Relaxed surfaces of Nb3Ir (Pm-3n)

Miller indices refer to the conventional cell with roughly a = 5.1 Å. A slab's termination, or an adsorbate's site, needn't be the most stable one. Unless it was free, the lattice is the bulk crystal's, which may come from another functional.

A (100) slab with Nb beyond the crystal's formula (5 Ir and 16 Nb atoms), relaxed in r2SCAN:
21
Lattice="5.1489 0 0 0 5.1489 0 0 0 27.6523" pbc="T T F"
Nb 0 2.574 7.513
Nb 1.272 0 8.726
Nb 3.877 0 8.726
Ir 2.574 2.574 8.656
Nb 0 2.574 9.953
Nb 2.574 1.284 11.244
Nb 2.574 3.865 11.244
Ir 0 0 11.272
Nb 0 2.574 12.52
Nb 1.288 0 13.826
Nb 3.861 0 13.826
Ir 2.574 2.574 13.826
Nb 0 2.574 15.133
Ir 0 0 16.38
Nb 2.574 1.284 16.408
Nb 2.574 3.865 16.408
Nb 0 2.574 17.699
Nb 1.272 0 18.927
Nb 3.877 0 18.927
Ir 2.574 2.574 18.997
Nb 0 2.574 20.14

A (100) slab (8 Ir and 24 Nb atoms), relaxed in r2SCAN:
32
Lattice="7.2816 0 0 0 7.2816 0 0 0 25.0778" pbc="T T F"
Nb 1.82 1.82 7.576
Nb 4.583 0.89 8.75
Nb 6.34 2.751 8.75
Nb 0.89 4.583 8.75
Nb 2.751 6.34 8.75
Ir 0.075 0.075 8.842
Ir 3.566 3.566 8.842
Nb 5.461 5.461 9.769
Nb 1.82 1.82 9.98
Ir 7.277 3.645 11.223
Ir 3.645 7.277 11.223
Nb 6.345 0.89 11.285
Nb 4.577 2.75 11.285
Nb 2.75 4.577 11.285
Nb 0.89 6.345 11.285
Nb 1.82 1.82 12.539
Nb 5.461 5.461 12.539
Nb 4.577 0.89 13.792
Nb 6.345 2.75 13.792
Nb 0.89 4.577 13.792
Nb 2.75 6.345 13.792
Ir 3.645 3.645 13.855
Ir 7.277 7.277 13.855
Nb 1.82 1.82 15.098
Nb 5.461 5.461 15.309
Ir 3.566 0.075 16.236
Ir 0.075 3.566 16.236
Nb 6.34 0.89 16.328
Nb 4.583 2.751 16.328
Nb 2.751 4.583 16.328
Nb 0.89 6.34 16.328
Nb 1.82 1.82 17.502

A (100) slab with IrNb2 beyond the crystal's formula (6 Ir and 17 Nb atoms), relaxed in r2SCAN:
23
Lattice="5.1489 0 0 0 5.1489 0 0 0 27.6523" pbc="T T F"
Nb 2.574 1.246 7.513
Nb 2.574 3.903 7.513
Ir 0 0 7.662
Nb 0 2.574 8.502
Nb 1.293 0 10.028
Nb 3.856 0 10.028
Ir 2.574 2.574 9.951
Nb 0 2.574 11.217
Nb 2.574 1.287 12.538
Nb 2.574 3.862 12.538
Ir 0 0 12.564
Nb 0 2.574 13.826
Nb 1.287 0 15.115
Nb 3.862 0 15.115
Ir 2.574 2.574 15.089
Nb 0 2.574 16.435
Nb 2.574 1.281 17.624
Nb 2.574 3.868 17.624
Ir 0 0 17.701
Nb 0 2.574 19.15
Ir 2.574 2.574 19.99
Nb 1.329 0 20.139
Nb 3.82 0 20.139

A (100) slab with Nb6 beyond the crystal's formula (8 Ir and 30 Nb atoms), relaxed in r2SCAN:
38
Lattice="7.2816 0 0 0 7.2816 0 0 0 25.0778" pbc="T T F"
Nb 3.641 0 7.328
Nb 6.382 0.984 7.511
Nb 4.625 2.742 7.511
Nb 2.657 4.54 7.511
Nb 0.899 6.298 7.511
Ir 0 3.641 7.688
Nb 1.842 1.799 8.541
Nb 5.44 5.482 8.541
Ir 0 0 9.957
Nb 4.541 0.9 9.958
Nb 6.366 2.725 10.041
Ir 3.641 3.641 9.957
Nb 0.915 4.556 10.041
Nb 2.74 6.381 9.958
Nb 1.815 1.825 11.247
Nb 5.466 5.456 11.247
Ir 3.641 0 12.539
Nb 6.363 0.899 12.539
Nb 4.539 2.723 12.539
Ir 0 3.641 12.539
Nb 2.742 4.559 12.539
Nb 0.918 6.383 12.539
Nb 1.815 1.825 13.831
Nb 5.466 5.456 13.831
Nb 6.366 2.725 15.037
Nb 0.915 4.556 15.037
Ir 0 0 15.121
Nb 4.541 0.9 15.119
Ir 3.641 3.641 15.121
Nb 2.74 6.381 15.119
Nb 1.842 1.799 16.536
Nb 5.44 5.482 16.536
Ir 0 3.641 17.39
Nb 6.382 0.984 17.567
Nb 4.625 2.742 17.567
Nb 2.657 4.54 17.567
Nb 0.899 6.298 17.567
Nb 3.641 0 17.75

A (100) slab with Ir4Nb2 beyond the crystal's formula (12 Ir and 26 Nb atoms), relaxed in r2SCAN:
38
Lattice="7.2816 0 0 0 7.2816 0 0 0 25.0778" pbc="T T F"
Nb 6.416 0.866 7.458
Nb 2.817 4.464 7.525
Ir 0.093 3.556 7.637
Nb 0.956 6.325 7.565
Ir 3.725 7.188 7.637
Ir 4.62 2.661 7.809
Nb 1.878 1.821 8.498
Nb 5.46 5.404 8.498
Ir 7.28 0.002 9.97
Nb 4.548 0.919 9.982
Nb 6.362 2.734 9.982
Ir 3.566 3.715 10.028
Nb 0.906 4.557 10.009
Nb 2.725 6.376 10.009
Nb 1.812 1.8 11.23
Nb 5.481 5.469 11.23
Ir 3.641 0 12.539
Nb 6.369 0.913 12.52
Nb 4.55 2.732 12.515
Ir 0 3.641 12.539
Nb 2.732 4.55 12.563
Nb 0.913 6.369 12.558
Nb 1.8 1.812 13.848
Nb 5.469 5.481 13.848
Ir 3.715 3.566 15.049
Nb 4.557 0.906 15.068
Nb 6.376 2.725 15.068
Nb 0.919 4.548 15.096
Nb 2.734 6.362 15.096
Ir 0.002 7.28 15.108
Nb 1.821 1.878 16.58
Nb 5.404 5.46 16.58
Ir 2.661 4.62 17.269
Ir 3.556 0.093 17.441
Ir 7.188 3.725 17.441
Nb 6.325 0.956 17.512
Nb 4.464 2.817 17.553
Nb 0.866 6.416 17.619

A (100) slab with Nb7 beyond the crystal's formula (4 Ir and 19 Nb atoms), relaxed in r2SCAN:
23
Lattice="5.1489 0 0 0 5.1489 0 0 0 27.6523" pbc="T T F"
Nb 0 0 7.307
Nb 2.574 1.261 7.534
Nb 2.574 3.887 7.534
Nb 0 2.574 8.553
Nb 1.276 0 9.968
Nb 3.873 0 9.968
Ir 2.574 2.574 9.987
Nb 0 2.574 11.247
Ir 0 0 12.546
Nb 2.574 1.288 12.547
Nb 2.574 3.861 12.547
Nb 0 2.574 13.826
Nb 1.286 0 15.106
Nb 3.862 0 15.106
Ir 2.574 2.574 15.106
Nb 0 2.574 16.405
Ir 0 0 17.665
Nb 2.574 1.299 17.684
Nb 2.574 3.85 17.684
Nb 0 2.574 19.099
Nb 1.313 0 20.119
Nb 3.836 0 20.119
Nb 2.574 2.574 20.346

A (100) slab with Ir3 beyond the crystal's formula (8 Ir and 15 Nb atoms), relaxed in r2SCAN:
23
Lattice="5.1489 0 0 0 5.1489 0 0 0 27.6523" pbc="T T F"
Nb 2.596 1.44 7.518
Ir 0.024 0.214 7.647
Ir 2.601 3.993 7.798
Nb 0.021 2.632 8.507
Ir 2.599 2.458 10.023
Nb 1.315 5.108 9.992
Nb 3.887 5.11 9.996
Nb 0.026 2.572 11.215
Nb 2.599 1.263 12.548
Ir 0.028 5.131 12.527
Nb 2.6 3.842 12.551
Nb 0.023 2.552 13.826
Ir 2.592 2.546 15.125
Nb 1.311 5.125 15.104
Nb 3.882 5.123 15.102
Nb 0.003 2.549 16.437
Ir 0.117 5.124 17.629
Nb 2.615 1.259 17.66
Nb 2.613 3.837 17.656
Nb 5.092 2.554 19.145
Ir 3.731 5.122 19.855
Ir 2.361 2.551 20.005
Nb 1.134 5.127 20.135
